Relaxed structures from a DFT study of Zn on Mo's site at the 1/2⟨111⟩ 71° mixed dislocation in Mo (Im-3m)

They can include metastable forms and reference structures, such as a clean host or a free molecule. Learned potentials proposed many of the starting structures, and made any amorphous part.

The defect in the dipole's cell (Mo608Zn), relaxed in PBEsol with the first 417 atoms held:
609
Lattice="37.2058 0 -0.4518 1.2365 31.0146 0.4354 0 0 8.1315" pbc="T T T"
Mo 25.064 1.937 -0.149
Mo 32.927 1.933 -0.083
Mo 28.993 4.07 -0.117
Mo 36.82 4.25 -0.085
Mo 21.181 4.267 -0.144
Mo 25.13 6.333 -0.12
Mo 32.86 6.316 -0.112
Mo 17.371 6.608 -0.111
Mo 28.992 8.49 -0.117
Mo 36.648 8.634 -0.127
Mo 21.357 8.67 -0.1
Mo 32.789 10.741 -0.128
Mo 25.204 10.775 -0.101
Mo 21.506 13.174 -0.055
Mo 13.905 9.036 0.001
Mo 17.725 11.089 -0.047
Mo 14.124 13.567 0.037
Mo 17.855 15.637 0.018
Mo 10.41 11.468 0.111
Mo 10.399 15.875 0.106
Mo 6.924 9.01 0.228
Mo 6.688 13.537 0.182
Mo 22.271 30.952 0.219
Mo 3.434 6.584 0.337
Mo 3.089 11.046 0.273
Mo 3.693 2.279 0.429
Mo 7.634 4.643 0.438
Mo 38.205 30.953 0.424
Mo 7.77 0.3 0.521
Mo 15.705 0.194 0.643
Mo 11.747 2.535 0.604
Mo 19.779 2.158 0.719
Mo 15.888 4.507 0.737
Mo 11.963 6.821 0.708
Mo 27.685 1.873 0.775
Mo 35.569 2.031 0.842
Mo 31.592 4.093 0.797
Mo 23.794 4.17 0.767
Mo 27.705 6.286 0.785
Mo 35.445 6.386 0.794
Mo 19.969 6.503 0.786
Mo 31.546 8.502 0.784
Mo 23.896 8.584 0.795
Mo 16.336 8.886 0.841
Mo 27.727 10.72 0.792
Mo 35.31 10.815 0.764
Mo 20.198 10.967 0.831
Mo 23.987 13.062 0.827
Mo 16.582 13.432 0.902
Mo 20.321 15.509 0.894
Mo 5.072 28.987 0.946
Mo 9.275 9.206 1.041
Mo 12.848 11.391 0.952
Mo 9.16 13.642 1.036
Mo 12.898 15.846 0.98
Mo 16.654 17.957 0.961
Mo 9.136 18.08 1.014
Mo 20.443 20.052 0.958
Mo 5.331 20.204 1.024
Mo 12.914 20.298 0.997
Mo 16.745 22.435 0.993
Mo 9.094 22.517 1.004
Mo 20.672 24.516 1.003
Mo 5.196 24.632 0.994
Mo 12.935 24.733 1.003
Mo 16.847 26.849 1.021
Mo 9.049 26.926 0.991
Mo 12.955 29.146 1.013
Mo 5.542 11.198 1.137
Mo 5.418 15.718 1.07
Mo 20.862 28.861 1.069
Mo 24.936 30.825 1.146
Mo 6.079 6.699 1.244
Mo 1.978 8.735 1.219
Mo 1.771 13.242 1.159
Mo 2.253 4.361 1.279
Mo 2.436 0.066 1.365
Mo 6.379 2.417 1.367
Mo 10.411 0.344 1.469
Mo 10.405 4.759 1.465
Mo 18.37 0.067 1.57
Mo 22.428 2.039 1.639
Mo 14.434 2.425 1.569
Mo 30.302 1.872 1.702
Mo 26.396 4.1 1.68
Mo 34.199 4.157 1.712
Mo 18.549 4.379 1.656
Mo 30.28 6.28 1.691
Mo 22.553 6.41 1.687
Mo 14.726 6.717 1.691
Mo 26.442 8.519 1.693
Mo 34.1 8.553 1.686
Mo 18.83 8.77 1.719
Mo 30.258 10.707 1.687
Mo 22.694 10.862 1.719
Mo 15.277 11.234 1.798
Mo 19.039 13.299 1.776
Mo 19.135 17.845 1.843
Mo 11.562 9.219 1.891
Mo 11.65 13.653 1.893
Mo 7.902 15.827 1.942
Mo 15.384 15.757 1.855
Mo 11.649 18.09 1.903
Mo 15.437 20.244 1.889
Mo 7.852 20.278 1.916
Mo 19.283 22.349 1.888
Mo 11.648 22.529 1.905
Mo 7.78 24.703 1.9
Mo 15.511 24.686 1.909
Mo 19.46 26.752 1.932
Mo 11.648 26.949 1.905
Mo 7.714 29.086 1.871
Mo 15.577 29.082 1.937
Mo 7.973 11.368 1.982
Mo 4.231 13.387 2.03
Mo 0.83 6.478 2.149
Mo 4.482 8.855 2.097
Mo 0.609 10.919 2.105
Mo 1.02 2.149 2.216
Mo 4.919 4.491 2.198
Mo 8.834 6.815 2.218
Mo 5.109 0.192 2.293
Mo 9.07 2.532 2.331
Mo 13.05 0.301 2.416
Mo 17.114 2.289 2.507
Mo 13.177 4.653 2.495
Mo 25.064 1.937 2.562
Mo 32.927 1.933 2.628
Mo 28.993 4.07 2.593
Mo 36.82 4.25 2.625
Mo 21.181 4.267 2.567
Mo 25.13 6.333 2.59
Mo 32.86 6.316 2.599
Mo 17.371 6.608 2.6
Mo 28.992 8.49 2.594
Mo 36.648 8.634 2.584
Mo 21.357 8.67 2.61
Mo 32.789 10.741 2.583
Mo 25.204 10.775 2.61
Mo 13.905 9.036 2.712
Mo 17.725 11.089 2.663
Mo 21.506 13.174 2.656
Mo 14.124 13.567 2.748
Mo 17.855 15.637 2.729
Mo 2.414 28.87 2.735
Mo 10.41 11.467 2.822
Mo 10.399 15.875 2.816
Mo 6.629 18.014 2.839
Mo 14.158 18.044 2.789
Mo 17.947 20.157 2.78
Mo 10.383 20.311 2.812
Mo 6.541 22.465 2.813
Mo 14.199 22.5 2.805
Mo 18.088 24.609 2.811
Mo 10.36 24.739 2.807
Mo 6.441 26.862 2.786
Mo 14.244 26.919 2.819
Mo 10.339 29.147 2.796
Mo 6.924 9.01 2.939
Mo 6.688 13.537 2.893
Mo 18.212 28.98 2.86
Mo 22.271 30.952 2.93
Mo 3.434 6.584 3.047
Mo 3.089 11.046 2.983
Mo 3.693 2.279 3.139
Mo 7.634 4.643 3.148
Mo 38.205 30.953 3.135
Mo 7.77 0.3 3.232
Mo 11.747 2.535 3.315
Mo 15.705 0.194 3.353
Mo 19.779 2.158 3.43
Mo 15.888 4.507 3.448
Mo 11.963 6.821 3.419
Mo 27.685 1.873 3.485
Mo 31.592 4.093 3.508
Mo 23.794 4.17 3.477
Mo 27.705 6.286 3.495
Mo 35.445 6.386 3.505
Mo 19.969 6.503 3.497
Mo 31.546 8.502 3.495
Mo 23.896 8.584 3.505
Mo 27.727 10.72 3.502
Mo 35.31 10.815 3.475
Mo 20.198 10.967 3.542
Mo 23.987 13.062 3.537
Mo 35.569 2.031 3.553
Mo 16.336 8.886 3.552
Mo 16.582 13.432 3.612
Mo 20.321 15.509 3.605
Mo 12.848 11.391 3.662
Mo 9.16 13.642 3.746
Mo 12.898 15.846 3.691
Mo 16.654 17.957 3.672
Mo 9.136 18.08 3.725
Mo 20.443 20.052 3.668
Mo 5.331 20.204 3.735
Mo 12.914 20.298 3.707
Mo 16.745 22.435 3.704
Mo 9.094 22.517 3.714
Mo 20.672 24.516 3.713
Mo 5.196 24.632 3.704
Mo 12.935 24.733 3.714
Mo 16.847 26.849 3.732
Mo 9.049 26.926 3.701
Mo 5.072 28.987 3.657
Mo 12.955 29.146 3.724
Mo 9.274 9.205 3.752
Mo 5.542 11.198 3.848
Mo 5.418 15.718 3.78
Mo 20.862 28.861 3.78
Mo 1.978 8.735 3.929
Mo 1.771 13.242 3.869
Mo 24.936 30.825 3.857
Mo 2.253 4.361 3.99
Mo 6.079 6.699 3.954
Mo 2.436 0.066 4.075
Mo 6.379 2.417 4.078
Mo 10.411 0.344 4.179
Mo 10.405 4.759 4.176
Mo 18.37 0.067 4.28
Mo 22.428 2.039 4.349
Mo 14.434 2.425 4.279
Mo 30.302 1.872 4.413
Mo 26.396 4.1 4.39
Mo 34.199 4.157 4.423
Mo 18.549 4.379 4.367
Mo 30.28 6.28 4.402
Mo 22.553 6.41 4.398
Mo 14.726 6.717 4.402
Mo 26.442 8.519 4.404
Mo 34.1 8.553 4.396
Mo 18.83 8.77 4.429
Mo 30.258 10.707 4.397
Mo 22.694 10.862 4.429
Mo 15.277 11.234 4.509
Mo 19.039 13.299 4.487
Mo 11.562 9.219 4.602
Mo 11.65 13.653 4.603
Mo 15.384 15.757 4.565
Mo 19.135 17.845 4.553
Mo 11.649 18.09 4.613
Mo 15.437 20.244 4.6
Mo 7.852 20.278 4.627
Mo 19.283 22.349 4.599
Mo 11.648 22.529 4.616
Mo 7.78 24.703 4.61
Mo 15.511 24.686 4.619
Mo 19.46 26.752 4.642
Mo 11.648 26.949 4.616
Mo 7.714 29.086 4.581
Mo 15.577 29.082 4.647
Mo 7.973 11.368 4.693
Mo 4.231 13.387 4.741
Mo 7.902 15.827 4.653
Mo 4.482 8.855 4.808
Mo 0.609 10.919 4.816
Mo 1.02 2.149 4.926
Mo 4.919 4.491 4.909
Mo 0.83 6.478 4.86
Mo 8.834 6.815 4.928
Mo 5.109 0.192 5.004
Mo 9.07 2.532 5.041
Mo 13.05 0.301 5.126
Mo 17.114 2.289 5.218
Mo 13.177 4.653 5.205
Mo 25.064 1.937 5.272
Mo 32.927 1.933 5.338
Mo 28.993 4.07 5.304
Mo 36.82 4.25 5.336
Mo 21.181 4.267 5.277
Mo 25.13 6.333 5.301
Mo 32.86 6.316 5.309
Mo 17.371 6.608 5.31
Mo 28.992 8.49 5.304
Mo 36.648 8.634 5.294
Mo 21.357 8.67 5.321
Mo 32.788 10.741 5.293
Mo 25.204 10.775 5.32
Mo 13.905 9.036 5.422
Mo 17.725 11.089 5.374
Mo 21.506 13.174 5.366
Mo 17.855 15.637 5.439
Mo 2.414 28.87 5.445
Mo 10.41 11.467 5.532
Mo 14.124 13.567 5.459
Mo 10.399 15.875 5.527
Mo 14.158 18.044 5.5
Mo 17.947 20.157 5.49
Mo 10.383 20.311 5.522
Mo 6.541 22.465 5.524
Mo 14.199 22.5 5.516
Mo 18.088 24.609 5.522
Mo 10.36 24.739 5.518
Mo 6.441 26.862 5.497
Mo 14.244 26.919 5.529
Mo 10.339 29.147 5.507
Mo 6.924 9.01 5.649
Mo 6.688 13.537 5.603
Mo 6.629 18.014 5.55
Mo 18.212 28.98 5.57
Mo 22.271 30.952 5.64
Mo 3.089 11.046 5.694
Mo 3.693 2.279 5.85
Mo 3.434 6.584 5.758
Mo 38.205 30.953 5.845
Mo 7.77 0.3 5.942
Mo 7.634 4.642 5.859
Mo 11.747 2.535 6.025
Mo 15.705 0.194 6.064
Mo 19.779 2.158 6.14
Mo 11.963 6.821 6.129
Mo 27.685 1.873 6.196
Mo 31.592 4.093 6.218
Mo 23.794 4.17 6.188
Mo 15.888 4.507 6.158
Mo 27.705 6.286 6.206
Mo 35.445 6.386 6.215
Mo 19.969 6.503 6.207
Mo 31.546 8.502 6.205
Mo 23.896 8.584 6.216
Mo 27.727 10.72 6.213
Mo 35.31 10.815 6.185
Mo 23.987 13.062 6.248
Mo 35.569 2.031 6.263
Mo 16.336 8.886 6.262
Mo 20.198 10.967 6.252
Mo 16.582 13.432 6.323
Mo 20.321 15.509 6.315
Mo 12.848 11.39 6.373
Mo 12.898 15.846 6.401
Mo 16.654 17.957 6.382
Mo 9.136 18.08 6.435
Mo 20.443 20.052 6.379
Mo 5.331 20.204 6.445
Mo 12.914 20.298 6.418
Mo 16.745 22.435 6.415
Mo 9.094 22.517 6.425
Mo 20.672 24.516 6.424
Mo 5.196 24.632 6.415
Mo 12.935 24.733 6.424
Mo 16.847 26.849 6.442
Mo 9.049 26.926 6.412
Mo 5.072 28.987 6.367
Mo 12.955 29.146 6.434
Mo 9.274 9.206 6.463
Mo 9.16 13.642 6.457
Mo 5.418 15.718 6.491
Mo 20.862 28.861 6.49
Mo 1.978 8.735 6.64
Mo 5.542 11.198 6.558
Mo 1.771 13.242 6.58
Mo 24.936 30.826 6.567
Mo 2.253 4.361 6.7
Mo 6.079 6.699 6.665
Mo 2.436 0.066 6.786
Mo 6.379 2.417 6.789
Mo 10.411 0.344 6.89
Mo 10.405 4.758 6.887
Mo 18.37 0.067 6.991
Mo 14.434 2.425 6.99
Mo 30.302 1.872 7.124
Mo 22.428 2.039 7.06
Mo 26.396 4.1 7.101
Mo 34.199 4.157 7.134
Mo 18.549 4.379 7.078
Mo 30.28 6.28 7.113
Mo 22.553 6.41 7.109
Mo 14.726 6.717 7.113
Mo 26.442 8.519 7.115
Mo 34.1 8.553 7.107
Mo 18.83 8.77 7.14
Mo 30.258 10.707 7.108
Mo 22.694 10.862 7.14
Mo 15.277 11.234 7.22
Mo 19.039 13.299 7.198
Mo 11.562 9.219 7.313
Mo 11.65 13.653 7.314
Mo 15.384 15.757 7.276
Mo 19.135 17.845 7.264
Mo 11.649 18.09 7.324
Mo 15.437 20.244 7.311
Mo 7.852 20.278 7.338
Mo 19.283 22.349 7.31
Mo 11.648 22.529 7.327
Mo 7.78 24.703 7.321
Mo 15.511 24.686 7.33
Mo 11.648 26.949 7.327
Mo 7.714 29.086 7.292
Mo 7.973 11.368 7.404
Mo 7.902 15.827 7.364
Mo 19.46 26.752 7.353
Mo 15.577 29.082 7.358
Mo 4.482 8.855 7.519
Mo 0.609 10.919 7.527
Mo 4.231 13.387 7.452
Mo 1.02 2.149 7.637
Mo 4.919 4.491 7.62
Mo 0.83 6.478 7.571
Mo 8.834 6.815 7.639
Mo 5.109 0.192 7.715
Mo 13.05 0.301 7.837
Mo 9.07 2.532 7.752
Mo 17.114 2.289 7.929
Mo 13.177 4.653 7.916
Mo 14.158 18.044 8.211
Mo 17.947 20.157 8.201
Mo 10.383 20.311 8.233
Mo 6.541 22.465 8.235
Mo 14.199 22.5 8.227
Mo 18.088 24.609 8.233
Mo 10.36 24.739 8.229
Mo 6.441 26.862 8.208
Mo 14.244 26.919 8.24
Mo 2.414 28.87 8.156
Mo 10.339 29.147 8.218
Mo 6.629 18.014 8.261
Mo 18.212 28.98 8.281
Mo 36.504 13.107 -0.168
Mo 32.739 15.193 -0.15
Mo 28.99 12.932 -0.113
Mo 25.26 15.268 -0.065
Mo 21.606 17.722 0.012
Mo 25.378 19.798 -0.007
Mo 21.813 22.248 0.07
Mo 25.904 24.304 0.089
Mo 22.09 26.64 0.131
Mo 2.95 15.58 0.201
Mo 26.202 28.598 0.216
Mo 30.214 26.255 0.309
Mo 30.231 30.674 0.316
Mo 34.252 28.589 0.416
Mo 34.536 24.303 0.548
Mo 35.221 15.3 0.722
Mo 35.109 19.81 0.666
Mo 31.504 12.94 0.775
Mo 27.745 15.182 0.811
Mo 31.483 17.371 0.758
Mo 27.809 19.651 0.834
Zn 31.411 21.794 0.796
Mo 24.067 17.594 0.888
Mo 24.32 22.137 0.947
Mo 1.455 22.284 1.028
Mo 24.746 26.517 1.047
Mo 1.175 26.655 0.962
Mo 1.666 17.775 1.087
Mo 28.616 24.217 1.064
Mo 28.89 28.483 1.176
Mo 32.977 26.34 1.337
Mo 32.87 30.714 1.264
Mo 36.942 28.734 1.358
Mo 37.554 19.971 1.524
Mo 37.199 24.432 1.457
Mo 37.693 15.435 1.591
Mo 33.956 17.473 1.619
Mo 33.761 21.991 1.605
Mo 26.482 12.977 1.71
Mo 34.011 13.004 1.661
Mo 30.241 15.148 1.685
Mo 30.237 19.548 1.682
Mo 22.789 15.385 1.771
Mo 26.528 17.467 1.753
Mo 22.924 19.933 1.836
Mo 26.769 21.998 1.794
Mo 3.995 22.385 1.917
Mo 23.268 24.41 1.898
Mo 3.819 26.768 1.875
Mo 4.139 17.908 1.961
Mo 27.448 26.377 1.998
Mo 23.524 28.732 1.99
Mo 27.591 30.719 2.082
Mo 31.737 24.127 2.233
Mo 31.566 28.477 2.158
Mo 35.528 30.821 2.203
Mo 35.703 26.515 2.299
Mo 36.167 22.157 2.417
Mo 36.503 13.11 2.541
Mo 36.412 17.627 2.477
Mo 32.668 19.661 2.507
Mo 28.99 12.931 2.597
Mo 32.739 15.193 2.562
Mo 25.259 15.268 2.645
Mo 28.998 17.373 2.61
Mo 29.153 21.825 2.56
Mo 21.606 17.722 2.722
Mo 25.379 19.797 2.703
Mo 2.829 20.1 2.85
Mo 21.815 22.249 2.78
Mo 25.906 24.305 2.803
Mo 2.602 24.542 2.805
Mo 22.09 26.64 2.842
Mo 2.952 15.58 2.912
Mo 26.205 28.597 2.928
Mo 30.219 26.256 3.012
Mo 30.23 30.674 3.025
Mo 34.251 28.588 3.125
Mo 34.54 24.31 3.259
Mo 35.223 15.297 3.434
Mo 35.107 19.806 3.376
Mo 31.504 12.941 3.487
Mo 27.742 15.177 3.522
Mo 31.483 17.373 3.472
Mo 27.809 19.645 3.548
Mo 31.405 21.794 3.483
Mo 24.068 17.593 3.599
Mo 24.315 22.135 3.658
Mo 1.46 22.283 3.742
Mo 1.175 26.654 3.674
Mo 1.665 17.775 3.798
Mo 28.665 24.199 3.768
Mo 24.747 26.516 3.758
Mo 28.892 28.484 3.889
Mo 32.978 26.353 4.039
Mo 32.869 30.715 3.974
Mo 36.942 28.734 4.068
Mo 37.553 19.973 4.233
Mo 37.196 24.432 4.168
Mo 37.695 15.435 4.3
Mo 33.95 17.485 4.322
Mo 33.726 21.99 4.309
Mo 26.483 12.979 4.422
Mo 34.01 13.002 4.37
Mo 30.239 15.149 4.393
Mo 30.243 19.557 4.395
Mo 22.788 15.385 4.481
Mo 26.528 17.463 4.462
Mo 22.921 19.931 4.545
Mo 26.773 21.997 4.49
Mo 3.989 22.385 4.627
Mo 23.269 24.412 4.607
Mo 3.819 26.768 4.585
Mo 4.139 17.908 4.671
Mo 27.46 26.367 4.706
Mo 23.525 28.732 4.701
Mo 27.591 30.72 4.792
Mo 31.766 24.213 4.948
Mo 31.565 28.483 4.87
Mo 35.528 30.82 4.915
Mo 35.705 26.516 5.012
Mo 36.147 22.157 5.132
Mo 36.409 17.626 5.189
Mo 32.677 19.64 5.238
Mo 28.991 12.93 5.309
Mo 36.503 13.109 5.253
Mo 32.741 15.193 5.274
Mo 29 17.383 5.326
Mo 29.112 21.799 5.299
Mo 25.258 15.267 5.357
Mo 21.606 17.722 5.434
Mo 25.379 19.799 5.413
Mo 21.817 22.247 5.492
Mo 25.911 24.303 5.512
Mo 2.602 24.543 5.518
Mo 2.951 15.581 5.623
Mo 2.829 20.098 5.563
Mo 22.091 26.64 5.552
Mo 26.205 28.597 5.637
Mo 30.225 26.262 5.731
Mo 30.231 30.673 5.738
Mo 34.252 28.589 5.836
Mo 34.539 24.31 5.971
Mo 35.224 15.295 6.141
Mo 35.106 19.81 6.083
Mo 31.503 12.941 6.196
Mo 27.745 15.181 6.23
Mo 31.478 17.376 6.179
Mo 31.378 21.827 6.208
Mo 24.067 17.594 6.308
Mo 27.808 19.646 6.263
Mo 24.316 22.137 6.364
Mo 1.456 22.284 6.449
Mo 1.174 26.655 6.383
Mo 1.665 17.774 6.507
Mo 28.682 24.196 6.477
Mo 24.749 26.515 6.468
Mo 28.889 28.485 6.598
Mo 32.871 30.715 6.685
Mo 32.99 26.36 6.761
Mo 36.941 28.734 6.779
Mo 37.553 19.971 6.944
Mo 37.193 24.431 6.879
Mo 37.692 15.435 7.013
Mo 33.954 17.477 7.038
Mo 33.693 21.982 7.034
Mo 26.482 12.978 7.133
Mo 34.012 13.003 7.083
Mo 30.241 15.149 7.106
Mo 30.254 19.581 7.121
Mo 22.788 15.385 7.192
Mo 26.524 17.464 7.174
Mo 26.759 21.994 7.208
Mo 22.922 19.933 7.257
Mo 3.992 22.385 7.339
Mo 23.266 24.412 7.319
Mo 3.819 26.769 7.297
Mo 4.139 17.907 7.382
Mo 27.454 26.375 7.411
Mo 23.525 28.732 7.411
Mo 27.591 30.718 7.503
Mo 31.566 28.476 7.582
Mo 35.529 30.822 7.625
Mo 31.714 24.17 7.661
Mo 35.705 26.514 7.724
Mo 36.157 22.158 7.833
Mo 36.411 17.628 7.898
Mo 32.687 19.632 7.943
Mo 28.995 17.375 8.029
Mo 29.098 21.841 8.013
Mo 2.602 24.541 8.226
Mo 2.827 20.1 8.271
